Relaxed point defects in In2ZnSnN4 (Pmn21)

Each is one defect in a periodic cell, named by the atoms that it adds and removes. Nearby atoms may have rearranged, and its site needn't be the most stable one. Unless it was free, the lattice is the bulk crystal's, which may come from another functional.

N in place of one Sn atom (In16N33Sn7Zn8, charge +1), loosely relaxed in r2SCAN+rVV10:
64
Lattice="6.894 5.9829 -5.5825 6.894 -5.9829 -5.5825 -6.894 5.9829 -5.5825" pbc="T T T"
N 6.885 5.055 -14.666
In 5.158 3.985 -13.98
Sn 3.484 6.975 -13.973
In 8.634 4.031 -13.949
N 6.881 0.938 -11.966
N 10.316 0.818 -11.886
N 3.483 6.942 -11.901
N 3.364 1.051 -11.83
N 5.11 4.034 -11.799
N 8.511 4.017 -11.79
N 1.711 10 -11.806
N 1.363 4.379 -11.573
In 8.622 1.953 -11.185
Sn 6.836 5.03 -11.152
In 5.181 1.978 -11.138
In 1.591 2.054 -11.114
Zn 3.572 5.112 -11.107
In 1.796 7.972 -11.139
Sn -0.006 10.98 -11.15
N 0.565 5.314 -10.964
N 0.24 5.198 -9.624
N 3.453 -0.933 -9.171
N 6.816 -0.959 -9.14
N 10.304 -0.951 -9.084
N 3.498 5.043 -9.114
N 6.877 5.062 -9.08
N -1.684 1.944 -9.028
N 8.606 1.917 -8.979
N 1.717 1.967 -8.984
N -1.726 7.886 -8.976
N 1.756 7.936 -8.996
N 5.225 1.906 -8.937
In -1.695 4.077 -8.747
Zn 6.929 0.893 -8.4
Zn 0.005 0.99 -8.351
Sn 3.443 0.965 -8.386
In 1.753 4.033 -8.427
In 8.617 4.005 -8.397
Zn 0.033 7.035 -8.422
Sn 3.492 6.969 -8.365
In 8.526 -1.86 -8.287
In 5.191 3.975 -8.311
Sn -3.492 7.002 -8.319
In 5.135 -1.956 -8.21
N -1.723 4.127 -6.466
N 6.873 -5.056 -6.352
N 3.43 0.93 -6.313
N 0.007 0.966 -6.307
N 1.683 4.048 -6.271
N 4.935 -2.016 -6.124
N 7.073 0.45 -6.083
N 5.213 3.884 -6.14
In 5.127 -4.019 -5.633
Zn 3.338 -1.008 -5.62
In -1.698 2.102 -5.645
Zn 3.434 4.906 -5.57
Zn -3.441 5.029 -5.638
Sn -0.042 5.009 -5.625
In 5.231 1.753 -5.536
In 1.728 2.01 -5.549
N 3.391 -0.86 -3.56
N -1.725 1.993 -3.469
N 1.701 2.048 -3.344
Zn -0.027 1.016 -2.818

N in place of one Sn atom (In16N33Sn7Zn8, charge -1), loosely relaxed in r2SCAN+rVV10:
64
Lattice="6.894 5.9829 -5.5825 6.894 -5.9829 -5.5825 -6.894 5.9829 -5.5825" pbc="T T T"
N 6.893 5.049 -14.667
In 8.654 4.049 -13.932
In 5.132 4.05 -13.932
N 3.442 0.879 -11.862
N 10.347 0.881 -11.862
N 6.894 0.963 -11.923
N 3.45 6.941 -11.898
N 1.973 3.955 -11.779
N 5.214 4.051 -11.774
N 8.576 4.051 -11.774
N 1.707 9.954 -11.774
In 1.701 2 -11.193
In 5.151 1.988 -11.181
In 8.636 1.989 -11.181
Zn 3.482 4.999 -11.182
Sn 6.895 5.039 -11.134
In 1.724 7.901 -11.091
Sn 0 10.973 -11.148
N 0 5.37 -10.867
N -0.003 5.378 -9.479
N 3.472 -0.924 -9.153
N 10.314 -0.924 -9.154
N 6.894 -0.972 -9.136
N 3.471 5.079 -9.124
N 6.893 5.05 -9.062
N 5.207 1.921 -8.97
N 8.579 1.921 -8.97
N -1.708 1.954 -9.006
N 1.706 1.954 -9.007
N -1.773 7.967 -8.945
N 1.771 7.966 -8.946
In -1.682 4.066 -8.587
In 1.679 4.066 -8.589
Zn 6.893 0.895 -8.435
Zn -0.001 0.992 -8.373
Sn 3.442 0.981 -8.387
Sn 10.344 0.981 -8.388
In 5.163 3.995 -8.359
In 8.623 3.995 -8.358
Zn -0.001 7.117 -8.37
In 5.188 -1.955 -8.251
Sn 3.496 6.984 -8.338
In 8.599 -1.956 -8.25
N -1.689 4.073 -6.369
N 1.689 4.073 -6.37
N 6.894 -5.081 -6.347
N 0 0.958 -6.331
N 3.443 0.958 -6.315
N 4.925 -2.025 -6.197
N 5.188 3.972 -6.192
N 6.892 0.557 -5.945
In 5.193 -3.981 -5.611
Zn 3.413 -0.983 -5.599
In -1.716 2.039 -5.625
In 1.715 2.04 -5.625
Zn -3.42 4.956 -5.612
Sn 0 5.018 -5.624
Zn 3.42 4.957 -5.613
In 5.168 1.919 -5.508
N 3.421 -0.904 -3.541
N -1.706 1.97 -3.459
N 1.704 1.97 -3.459
Zn -0.001 1.009 -2.811
Sn 3.397 1.001 -2.755

N in place of one Sn atom (In16N33Sn7Zn8, charge -3), loosely relaxed in r2SCAN+rVV10:
64
Lattice="6.894 5.9829 -5.5825 6.894 -5.9829 -5.5825 -6.894 5.9829 -5.5825" pbc="T T T"
N 6.893 5.07 -14.654
In 5.134 4.063 -13.913
In 8.653 4.063 -13.914
Sn 3.41 6.977 -13.912
N 3.471 0.9 -11.861
N 10.316 0.901 -11.86
N 2.049 3.897 -11.938
N 6.893 1.09 -11.767
N 5.193 4.138 -11.759
N 8.596 4.139 -11.759
N 3.295 6.999 -11.842
N 1.733 10.113 -11.77
In 1.734 2.02 -11.18
In 5.118 2.072 -11.175
In 8.668 2.072 -11.176
Zn 3.399 5.043 -11.183
Sn 6.894 5.08 -11.121
In 1.476 8.017 -11.103
Sn 0 11.05 -11.142
N 6.893 -1.025 -9.332
N 3.454 -0.892 -9.119
N 10.333 -0.891 -9.12
N 3.465 5.066 -9.13
N 6.894 5.062 -9.057
N -1.743 1.931 -8.989
N 1.741 1.93 -8.99
N 5.193 1.968 -8.984
N 8.593 1.968 -8.984
N -1.747 7.979 -8.923
N 1.746 7.98 -8.923
Zn 6.894 0.876 -8.777
In 5.197 -1.985 -8.408
In 8.59 -1.984 -8.407
Zn -0.001 1.015 -8.365
In -1.745 4.011 -8.429
In 1.743 4.01 -8.428
Sn 3.482 0.994 -8.33
In 5.165 4.03 -8.334
In 8.622 4.03 -8.334
N 0 5.118 -8.285
Sn -3.451 6.969 -8.339
Sn 3.449 6.969 -8.338
Zn 0 7.074 -8.286
N 6.895 0.015 -6.671
N 4.845 -2.086 -6.355
N 6.894 -5.001 -6.314
N 0 1.001 -6.313
N 3.598 1.016 -6.26
N -1.825 4.001 -6.211
N 1.825 4.001 -6.21
N 5.162 4.13 -6.188
N 6.894 -0.901 -5.979
Sn -0.001 5.003 -5.93
In 5.16 -3.963 -5.597
Zn 3.495 -0.941 -5.601
In -1.789 1.992 -5.58
In 1.789 1.992 -5.58
Zn -3.434 4.999 -5.565
Zn 3.434 4.999 -5.566
In 5.417 2.034 -5.521
N 3.428 -0.916 -3.548
N -1.718 1.9 -3.436
N 1.716 1.9 -3.436
Zn 0 1.01 -2.781

N in place of one Sn atom (In16N33Sn7Zn8, charge +2, atomic moments summing to 0.7 μB), loosely relaxed in r2SCAN+rVV10:
64
Lattice="6.894 5.9829 -5.5825 6.894 -5.9829 -5.5825 -6.894 5.9829 -5.5825" pbc="T T T"
N 6.879 5.064 -14.668
In 5.157 3.995 -13.974
In 8.613 4.022 -13.956
Sn 3.476 6.976 -13.974
N 6.884 0.94 -11.971
N 10.336 0.871 -11.877
N 3.474 6.933 -11.906
N 3.381 1.039 -11.84
N 5.135 4.038 -11.795
N 8.56 4.024 -11.787
N 1.71 9.991 -11.804
N 1.332 4.359 -11.572
In 8.611 1.957 -11.178
Sn 6.863 5.03 -11.152
Sn 0 10.976 -11.15
In 1.626 2.037 -11.107
In 5.184 1.979 -11.141
Zn 3.583 5.109 -11.108
In 1.784 7.957 -11.147
N 0.502 5.276 -10.971
N 0.174 5.153 -9.626
N 3.425 -0.923 -9.169
N 6.845 -0.946 -9.138
N 10.308 -0.942 -9.093
N 3.487 5.042 -9.118
N 6.887 5.064 -9.081
N 8.606 1.924 -8.979
N -1.683 1.971 -9.008
N 1.72 1.966 -8.98
N -1.723 7.901 -8.977
N 1.745 7.925 -9.003
N 5.221 1.907 -8.94
In -1.709 4.072 -8.577
In 5.138 -1.962 -8.38
Zn 6.925 0.914 -8.413
Sn 3.444 0.975 -8.374
In 1.743 4.031 -8.441
In 8.618 4.007 -8.392
Zn 0.02 7.034 -8.428
Sn 3.478 6.962 -8.366
In 8.547 -1.865 -8.284
Zn 0.015 0.99 -8.346
In 5.192 3.978 -8.326
Sn -3.483 7.01 -8.327
N -1.721 4.115 -6.375
N 6.894 -5.05 -6.346
N 4.82 -2.077 -6.272
N 3.445 0.944 -6.301
N 0.022 0.966 -6.307
N 1.702 4.065 -6.281
N 5.209 3.912 -6.155
N 7.038 0.433 -6.077
In 5.17 -4.059 -5.589
Zn 3.34 -0.957 -5.591
In 1.735 2.029 -5.552
In -1.696 2.062 -5.638
Zn 3.445 4.924 -5.577
Zn -3.461 5.033 -5.628
Sn -0.013 5.02 -5.623
In 5.234 1.802 -5.535
N 3.421 -0.871 -3.547
N -1.725 1.965 -3.466
N 1.704 2.048 -3.349
Zn -0.012 1.013 -2.814

N in place of one Sn atom (In16N33Sn7Zn8, charge -2, atomic moments summing to 0.7 μB), loosely relaxed in r2SCAN+rVV10:
64
Lattice="6.894 5.9829 -5.5825 6.894 -5.9829 -5.5825 -6.894 5.9829 -5.5825" pbc="T T T"
N 6.893 5.053 -14.653
In 5.141 4.042 -13.919
In 8.645 4.042 -13.919
Sn 3.438 6.961 -13.941
N 3.443 0.912 -11.863
N 10.344 0.91 -11.863
N 1.923 3.98 -11.901
N 3.369 6.961 -11.868
N 6.894 1.088 -11.779
N 5.179 4.104 -11.768
N 8.608 4.104 -11.768
N 1.707 10.059 -11.786
In 5.12 2.042 -11.166
In 8.669 2.042 -11.166
In 1.706 2.053 -11.196
Zn 3.401 5.014 -11.185
Sn 6.893 5.047 -11.139
In 1.672 8.018 -11.103
Sn 0 11.031 -11.134
N 6.893 -1.001 -9.323
N 3.444 -0.916 -9.127
N 10.343 -0.916 -9.127
N 3.468 5.058 -9.133
N 6.893 5.052 -9.074
N -1.73 1.929 -9.009
N 1.728 1.929 -9.01
N 5.182 1.95 -8.975
N 8.606 1.95 -8.975
N -1.738 7.949 -8.955
N 1.738 7.949 -8.954
Zn 6.894 0.887 -8.757
In 5.211 -1.965 -8.397
In 8.576 -1.965 -8.398
Zn 0 1.01 -8.375
Sn 3.455 0.978 -8.359
In -1.744 4.004 -8.429
In 1.743 4.003 -8.429
In 5.166 4.016 -8.361
In 8.62 4.016 -8.361
N 0 5.102 -8.265
Sn -3.466 6.956 -8.341
Zn 0 7.049 -8.29
Sn 3.465 6.956 -8.341
N 6.896 0.319 -6.51
N 6.894 -5.03 -6.325
N 4.965 -2.007 -6.319
N 0 0.968 -6.328
N 3.525 0.977 -6.286
N -1.829 3.997 -6.207
N 1.828 3.997 -6.207
N 5.188 4.075 -6.204
N 6.898 -0.649 -5.863
Sn -0.001 5.003 -5.926
In 5.187 -3.932 -5.613
Zn 3.491 -0.97 -5.602
In -1.745 1.987 -5.578
In 1.745 1.987 -5.578
Zn -3.436 4.997 -5.571
Zn 3.435 4.996 -5.572
In 5.222 2.034 -5.52
N 3.424 -0.925 -3.55
N -1.716 1.915 -3.428
N 1.715 1.915 -3.428
Zn -0.001 0.999 -2.787

N in place of one In atom (In15N33Sn8Zn8, charge +2), loosely relaxed in r2SCAN+rVV10:
64
Lattice="6.894 5.9829 -5.5825 6.894 -5.9829 -5.5825 -6.894 5.9829 -5.5825" pbc="T T T"
N 6.93 5.087 -14.684
In 5.205 4.034 -13.971
In 8.629 4.028 -13.909
N 6.733 0.999 -11.881
N 2.806 1.349 -11.937
N 1.594 3.347 -11.854
N 3.423 6.923 -11.881
N 10.401 0.96 -11.844
N 1.615 2 -11.796
N 5.201 4.059 -11.807
N 1.77 9.977 -11.794
N 8.638 4.052 -11.749
In 4.96 2.049 -11.164
In 8.57 1.971 -11.178
Sn 6.92 5.012 -11.116
Zn 3.71 5.127 -11.09
In 1.699 7.915 -11.106
Sn 0.176 11.083 -11.144
N 3.446 -0.922 -9.12
N 10.356 -0.94 -9.083
N 0.014 5.06 -9.118
N 3.48 5.072 -9.124
N 6.893 -0.93 -9.049
N -1.727 1.945 -8.995
N 8.599 1.923 -9.013
N 5.16 1.953 -9.016
N 6.906 5.059 -9.033
N -1.764 7.932 -8.943
N 1.7 7.93 -8.935
In 8.634 -2.038 -8.548
N 1.694 1.962 -8.455
In 5.156 -1.956 -8.358
Zn 6.885 0.994 -8.378
Sn 10.327 0.981 -8.375
In -1.705 4.013 -8.362
In 1.751 4.039 -8.393
In 8.63 3.968 -8.378
Zn -0.026 0.996 -8.343
Sn 3.45 0.986 -8.339
In 5.18 4.004 -8.326
Zn -0.041 6.969 -8.345
Sn 3.443 6.973 -8.328
N 6.943 0.836 -6.329
N -0.086 0.912 -6.284
N 7.341 -4.715 -6.236
N 5.121 -1.944 -6.202
N 3.553 0.927 -6.25
N -1.734 4.088 -6.197
N 5.297 4.138 -6.159
N 1.737 4.187 -6.191
In 1.715 2.025 -5.919
In 5.23 -3.956 -5.558
Sn 6.863 -1.089 -5.578
In -1.735 2.008 -5.563
In 5.244 1.992 -5.552
Zn 3.489 5.021 -5.554
Sn -0.011 5.068 -5.55
Zn 3.448 -0.962 -5.542
Zn -3.463 4.809 -5.5
N 1.665 1.95 -3.665
N 3.45 -0.938 -3.479
N -1.736 1.962 -3.383
Zn 0.017 1.043 -3.019
Sn 3.326 1.02 -2.942

N in place of one In atom (In15N33Sn8Zn8, charge -2), loosely relaxed in r2SCAN+rVV10:
64
Lattice="6.894 5.9829 -5.5825 6.894 -5.9829 -5.5825 -6.894 5.9829 -5.5825" pbc="T T T"
N 6.867 5.005 -14.662
In 5.129 3.999 -13.955
In 8.587 3.992 -13.963
Sn 3.447 6.968 -13.945
N 3.192 0.965 -11.977
N 6.802 0.998 -11.886
N 1.794 4.275 -11.865
N 3.446 7.037 -11.875
N 10.394 0.982 -11.841
N 5.128 4.048 -11.786
N 8.6 4.025 -11.792
N 1.597 10.062 -11.734
N 2.016 1.581 -11.473
In 5.016 1.997 -11.19
In 8.608 1.971 -11.16
Zn 3.44 5.078 -11.18
Sn 6.869 4.977 -11.133
In 1.665 7.973 -11.149
N 3.439 -0.975 -9.129
N 6.865 -0.934 -9.091
N 10.332 -0.917 -9.129
N 6.88 5.025 -9.06
N -0.021 5.072 -9.126
N 3.473 5.073 -9.131
N -1.71 1.935 -8.987
N 5.132 1.922 -9.039
N 8.595 1.928 -8.991
N 1.735 7.899 -8.975
N -1.756 7.895 -8.943
In 1.727 4.017 -8.473
In 8.617 -1.991 -8.361
Zn 6.868 0.979 -8.369
In -1.715 3.992 -8.391
Zn -0.014 6.958 -8.352
In 5.167 -1.986 -8.33
Zn -0.042 0.932 -8.324
Sn 3.438 0.937 -8.343
N 1.683 1.933 -8.332
In 5.137 3.975 -8.34
In 8.588 3.975 -8.308
Sn 3.474 6.956 -8.32
N 7.803 -4.54 -6.489
N 3.513 0.792 -6.26
N -0.099 0.895 -6.253
N 6.85 0.966 -6.33
N 1.678 4.174 -6.26
N 5.226 -2.058 -6.173
N 5.069 3.961 -6.19
N -1.778 4.1 -6.208
In 1.723 2.012 -5.911
In 5.452 -4.153 -5.576
Zn 3.477 -1.104 -5.575
Sn 6.941 -0.989 -5.625
Zn -3.544 4.953 -5.577
Zn 3.408 5.012 -5.586
Sn -0.035 5.054 -5.571
Sn 6.733 5.163 -5.598
In 5.146 1.944 -5.543
In -1.725 2.028 -5.529
N 1.754 2.019 -3.689
N 3.415 -1.012 -3.535
N -1.66 1.92 -3.341
Zn 0.159 1.008 -2.911
Sn 3.344 0.954 -2.948

N in place of one In atom (In15N33Sn8Zn8, charge +3, atomic moments summing to 0.7 μB), loosely relaxed in r2SCAN+rVV10:
64
Lattice="6.894 5.9829 -5.5825 6.894 -5.9829 -5.5825 -6.894 5.9829 -5.5825" pbc="T T T"
N 6.934 5.084 -14.685
In 5.203 4.032 -13.983
In 8.626 4.009 -13.918
N 10.394 0.95 -11.856
N 6.746 0.989 -11.887
N 2.812 1.356 -11.895
N 3.431 6.918 -11.889
N 1.613 2.006 -11.762
N 1.593 3.35 -11.799
N 5.214 4.077 -11.819
N 8.643 4.054 -11.761
N 1.769 9.98 -11.806
In 8.575 1.973 -11.182
In 4.991 2.066 -11.169
Sn 6.934 5.026 -11.137
Zn 3.713 5.125 -11.088
In 1.7 7.913 -11.124
Sn 0.175 11.076 -11.146
N 3.445 -0.934 -9.124
N 6.899 -0.934 -9.055
N 10.351 -0.943 -9.093
N 0.005 5.051 -9.112
N 3.476 5.056 -9.123
N 6.907 5.071 -9.055
N -1.726 1.946 -8.999
N 8.597 1.926 -9.016
N 5.158 1.96 -9.018
N 1.698 7.92 -8.952
N -1.769 7.927 -8.944
N 1.686 1.94 -8.668
In 8.639 -2.013 -8.485
In 5.165 -1.973 -8.37
Zn 6.892 0.991 -8.381
Sn 10.324 0.981 -8.384
In -1.723 4.014 -8.365
In 8.625 3.972 -8.39
In 1.743 4.071 -8.378
Zn -0.038 6.97 -8.351
Zn -0.05 0.981 -8.347
Sn 3.497 0.952 -8.342
In 5.192 4.015 -8.33
Sn 3.441 6.969 -8.341
N 6.927 0.837 -6.332
N -0.025 0.952 -6.312
N 3.498 0.968 -6.274
N 7.341 -4.711 -6.203
N 5.106 -1.934 -6.214
N -1.735 4.086 -6.202
N 1.738 4.136 -6.205
N 5.295 4.135 -6.164
In 1.721 2.036 -5.719
In 5.214 -3.951 -5.565
Sn 6.844 -1.084 -5.572
Zn 3.435 -0.957 -5.553
In -1.729 2.006 -5.582
In 5.236 1.997 -5.553
Zn 3.494 5.017 -5.561
Sn -0.013 5.059 -5.554
Zn -3.465 4.803 -5.507
N 1.667 1.96 -3.559
N 3.444 -0.924 -3.494
N -1.734 1.949 -3.4
Zn 0.002 1.037 -2.981
Sn 3.339 1.011 -2.88

N in place of one In atom (In15N33Sn8Zn8, charge +1, atomic moments summing to 0.7 μB), loosely relaxed in r2SCAN+rVV10:
64
Lattice="6.894 5.9829 -5.5825 6.894 -5.9829 -5.5825 -6.894 5.9829 -5.5825" pbc="T T T"
N 6.927 5.088 -14.687
In 5.2 4.03 -13.976
In 8.625 4.029 -13.913
N 6.735 1.005 -11.878
N 2.836 1.325 -11.911
N 1.616 3.365 -11.866
N 3.42 6.914 -11.88
N 10.406 0.965 -11.844
N 1.634 1.993 -11.76
N 5.195 4.056 -11.809
N 8.634 4.06 -11.75
N 1.755 9.986 -11.794
In 4.949 2.043 -11.161
In 8.574 1.977 -11.177
Sn 0.008 4.864 -11.162
Sn 0.164 11.116 -11.154
Sn 6.909 5.02 -11.113
Zn 3.666 5.093 -11.103
In 1.698 7.923 -11.113
N 3.444 -0.922 -9.123
N 6.893 -0.93 -9.06
N 10.346 -0.944 -9.084
N 0.012 5.058 -9.115
N 3.477 5.071 -9.125
N -1.729 1.946 -9
N 8.6 1.929 -9.01
N 5.163 1.954 -9.01
N 6.901 5.064 -9.034
N -1.754 7.931 -8.954
N 1.702 7.93 -8.941
In 8.623 -2.053 -8.509
In 5.158 -1.956 -8.358
Zn 6.886 0.987 -8.374
Sn 10.327 0.978 -8.376
N 1.691 1.958 -8.448
In -1.714 4.016 -8.366
In 1.748 4.034 -8.397
In 8.628 3.979 -8.379
Zn -0.032 0.994 -8.34
Sn 3.45 0.987 -8.342
In 5.18 4.006 -8.324
Zn -0.04 6.97 -8.345
Sn 3.446 6.973 -8.33
N 7.333 -4.731 -6.341
N 6.952 0.819 -6.325
N -0.094 0.919 -6.285
N 3.558 0.923 -6.258
N 5.136 -1.95 -6.2
N -1.752 4.099 -6.197
N 5.294 4.134 -6.157
N 1.734 4.189 -6.2
In 1.719 2.022 -5.903
In 5.267 -3.973 -5.57
In -1.742 2.012 -5.556
In 5.251 1.98 -5.553
Zn 3.484 5.019 -5.554
Sn -0.014 5.067 -5.556
Zn 3.46 -0.962 -5.54
Zn -3.485 4.877 -5.519
N 1.672 1.947 -3.677
N 3.448 -0.929 -3.483
N -1.732 1.959 -3.381
Zn 0.035 1.049 -2.942
Sn 3.326 1.031 -2.907

N in place of one In atom (In15N33Sn8Zn8, charge -1, atomic moments summing to 0.7 μB), loosely relaxed in r2SCAN+rVV10:
64
Lattice="6.894 5.9829 -5.5825 6.894 -5.9829 -5.5825 -6.894 5.9829 -5.5825" pbc="T T T"
N 6.897 5.036 -14.688
Sn 3.47 6.965 -13.974
In 5.149 4.017 -13.947
In 8.619 4.001 -13.938
N 2.932 0.95 -11.924
N 6.768 1.02 -11.879
N 3.482 6.978 -11.904
N 10.474 1.006 -11.847
N 5.136 4.03 -11.787
N 8.617 4.044 -11.778
N 1.76 4.171 -11.833
N 1.747 9.943 -11.776
N 1.746 1.407 -11.395
In 4.923 1.982 -11.196
In 8.617 1.971 -11.186
Zn 3.425 5.029 -11.201
Sn 0.071 10.969 -11.169
Sn 6.869 4.978 -11.129
In 1.724 7.895 -11.138
N 3.442 -0.944 -9.126
N 6.883 -0.908 -9.094
N 10.347 -0.928 -9.128
N 6.9 5.021 -9.055
N -0.013 5.098 -9.131
N 3.48 5.084 -9.144
N -1.684 1.942 -9.032
N 5.125 1.934 -9.043
N 8.617 1.915 -9.024
N 1.729 7.905 -8.955
N -1.787 7.915 -8.927
In 1.73 4.04 -8.476
In 5.18 -1.956 -8.361
In 8.614 -1.987 -8.352
Zn 6.873 1.004 -8.387
In -1.699 4.013 -8.395
In 5.148 3.987 -8.374
In 8.624 3.955 -8.36
Zn -0.021 0.962 -8.34
Sn 3.432 0.964 -8.328
N 1.685 1.965 -8.307
Zn -0.04 6.974 -8.343
Sn 3.483 6.964 -8.333
N 7.445 -5.004 -6.38
N -0.089 0.886 -6.275
N 6.862 1.004 -6.34
N 1.727 4.212 -6.255
N 5.215 -1.955 -6.203
N 3.529 0.872 -6.241
N -1.735 4.096 -6.215
N 5.186 4.088 -6.204
In 1.71 2.042 -5.897
In 5.432 -3.998 -5.603
Zn 3.477 -1.028 -5.564
Sn 6.948 -0.947 -5.628
Zn -3.487 4.92 -5.564
Zn 3.451 5.045 -5.575
Sn -0.003 5.073 -5.572
In -1.715 2.015 -5.547
In 5.169 2.001 -5.53
N 1.69 2.019 -3.661
N 3.433 -0.977 -3.524
N -1.677 1.946 -3.363
Zn 0.106 1.008 -2.914
Sn 3.292 0.982 -2.912

Zn in place of one N atom (In16N31Sn8Zn9, charge +1), loosely relaxed in r2SCAN+rVV10:
64
Lattice="6.894 5.9829 -5.5825 6.894 -5.9829 -5.5825 -6.894 5.9829 -5.5825" pbc="T T T"
N 6.876 4.969 -14.698
In 5.152 3.902 -13.958
In 8.655 4.015 -13.964
N 6.882 0.942 -11.935
N 10.3 0.911 -11.906
N 3.433 0.952 -11.907
N 1.799 4.12 -11.911
N 3.473 6.943 -11.892
N 5.193 4.027 -11.805
N 8.643 4.029 -11.804
N 1.732 10.031 -11.77
In 1.674 2.008 -11.414
In 8.594 1.974 -11.174
Sn 0.062 4.996 -11.191
Zn 3.486 5.006 -11.204
In 1.731 7.967 -11.168
In 5.167 1.967 -11.145
Sn 6.919 4.959 -11.145
Zn 0.191 2.583 -9.475
N 3.536 5.08 -9.161
N 6.89 -0.907 -9.106
N 10.405 -0.928 -9.137
N 3.398 -0.786 -9.09
N 0.092 4.886 -9.072
N 6.928 5.052 -9.104
N 5.231 1.94 -8.989
N 8.625 1.941 -9.007
N -1.719 1.975 -9.004
N -1.688 7.843 -9.009
N 1.717 7.923 -9.008
In 8.632 -1.937 -8.469
In 5.13 -1.859 -8.375
Zn 6.907 0.983 -8.36
Sn 10.316 0.963 -8.364
In 5.229 4 -8.377
Zn 0.037 6.926 -8.377
Sn 3.449 6.98 -8.391
Sn 3.384 1.169 -8.312
In 8.618 3.995 -8.348
In -1.802 4.099 -8.284
Zn -0.337 0.625 -8.154
In 1.987 3.98 -8.248
N -0.019 0.926 -6.271
N 6.919 0.932 -6.316
N 5.192 -1.926 -6.207
N 3.463 0.899 -6.237
N 5.168 4.011 -6.213
N -1.751 4.083 -6.159
N 1.735 4.04 -6.126
In 5.127 -4.015 -5.711
Zn 3.464 -1.006 -5.585
In 1.742 1.955 -5.563
In 5.191 1.952 -5.59
Sn -0.003 5.033 -5.577
Zn 3.492 4.997 -5.577
Sn 6.88 5.003 -5.608
In -1.735 2.022 -5.549
Zn -3.482 5.05 -5.536
N 3.42 -0.948 -3.545
N -1.754 2.03 -3.4
N 1.715 1.952 -3.404
Zn -0.041 0.998 -2.876
Sn 3.439 0.968 -2.817
N -0.078 0.872 -0.873

Zn in place of one N atom (In16N31Sn8Zn9, charge +3), loosely relaxed in r2SCAN+rVV10:
64
Lattice="6.894 5.9829 -5.5825 6.894 -5.9829 -5.5825 -6.894 5.9829 -5.5825" pbc="T T T"
N 6.966 5.181 -14.662
In 5.187 4.001 -13.946
In 8.642 3.999 -13.913
N 3.56 0.9 -11.969
N 10.365 0.935 -11.862
N 6.926 0.953 -11.944
In 1.891 2.152 -11.929
N 1.766 4.212 -11.901
N 3.482 6.948 -11.87
N 8.631 4.046 -11.761
N 5.202 4.057 -11.781
N 1.75 10.021 -11.767
In 5.224 1.984 -11.165
In 8.629 1.977 -11.161
Sn 0.011 5.03 -11.164
Zn 3.496 5.04 -11.168
In 1.73 7.951 -11.154
Sn 6.925 4.972 -11.067
Zn 1.007 1.099 -9.671
N 3.427 -0.904 -9.116
N 6.859 -0.887 -9.15
N 10.419 -0.89 -9.147
N 0.037 5.012 -9.092
N 3.444 5.029 -9.128
N -1.612 7.957 -9.062
N -1.75 1.945 -8.984
N 5.16 1.952 -8.998
N 8.582 1.963 -8.996
N 6.918 5.064 -9
N 1.751 7.941 -8.997
In 8.633 -1.814 -8.517
Sn -3.279 6.907 -8.469
In 5.169 -1.927 -8.359
Sn 3.427 1.019 -8.374
Zn 6.88 1.003 -8.374
In -1.706 3.997 -8.352
In 1.749 3.99 -8.37
In 5.166 4.009 -8.379
Zn 0.066 6.97 -8.386
Sn 10.278 1.002 -8.349
In 8.665 4.013 -8.348
Sn 3.436 6.945 -8.337
Zn -0.557 0.823 -7.928
N 6.909 0.947 -6.343
N 3.424 0.952 -6.299
N 5.194 -1.926 -6.205
N 1.731 4.018 -6.206
N -1.737 4.051 -6.201
N 5.155 4.058 -6.217
N -0.021 0.949 -6.11
N 7.025 -4.994 -6
In 5.159 -3.968 -5.58
Zn 3.462 -0.997 -5.615
In 5.193 1.983 -5.643
Sn 6.893 4.927 -5.611
Zn -3.445 5.012 -5.575
Sn -0.014 5.03 -5.628
Zn 3.46 5.015 -5.596
In -1.767 2.046 -5.457
In 1.738 1.992 -5.491
N 3.485 -0.977 -3.583
N -1.716 1.953 -3.304
N 1.795 1.974 -3.249
Zn -0.007 0.998 -2.82

Zn in place of one N atom (In16N31Sn8Zn9, charge -1), loosely relaxed in r2SCAN+rVV10:
64
Lattice="6.894 5.9829 -5.5825 6.894 -5.9829 -5.5825 -6.894 5.9829 -5.5825" pbc="T T T"
N 6.895 5.053 -14.689
In 8.685 4.067 -13.971
In 5.148 3.987 -13.926
N 3.46 0.914 -11.993
N 6.881 0.977 -11.901
N 10.358 0.969 -11.887
N 1.766 4.082 -11.923
N 3.45 6.94 -11.865
N 5.172 4.051 -11.772
N 8.645 4.055 -11.808
N 1.741 10.036 -11.762
In 1.703 1.982 -11.367
In 5.127 1.973 -11.164
In 8.619 1.993 -11.187
Sn 0.061 5.021 -11.183
Zn 3.435 5.001 -11.166
Sn 6.918 4.975 -11.137
In 1.732 7.983 -11.114
N 3.598 -1.081 -9.144
N 6.905 -0.922 -9.059
N 10.385 -0.907 -9.114
N 6.885 4.992 -9.089
N 3.419 5.073 -9.118
N -0.069 5.239 -9.136
N -1.863 1.941 -9
N 5.229 1.926 -9.003
N 8.563 1.959 -9.025
N -1.712 7.97 -9.006
N 1.742 7.966 -8.96
Zn 1.436 1.883 -8.913
In 8.653 -2.009 -8.503
Zn 6.9 0.992 -8.36
In -1.666 4.013 -8.403
In 5.122 3.982 -8.375
Sn 3.475 6.985 -8.365
In 5.261 -2.064 -8.323
Sn 3.559 0.845 -8.337
Sn 10.216 0.976 -8.34
In 8.624 3.999 -8.343
In 1.626 4.236 -8.251
Zn -0.005 7.073 -8.349
Zn -0.527 0.751 -8.214
N -0.014 0.913 -6.319
N 6.948 0.961 -6.338
N 5.228 -1.967 -6.171
N 3.563 0.868 -6.217
N -1.693 4.059 -6.245
N 5.18 4.053 -6.209
N 1.754 4.152 -6.064
In 1.787 1.999 -5.745
In 5.219 -4.025 -5.572
Zn 3.493 -1.033 -5.556
In -1.718 2.023 -5.584
In 5.235 1.991 -5.577
Zn -3.415 5.015 -5.594
Zn 3.502 5.047 -5.563
Sn 6.905 5.038 -5.611
Sn -0.023 5.06 -5.532
N 3.453 -1.005 -3.533
N 1.739 1.905 -3.535
N -1.682 1.895 -3.449
Zn 0.03 0.945 -2.899
Sn 3.472 0.942 -2.89
N -0.048 0.906 -0.886
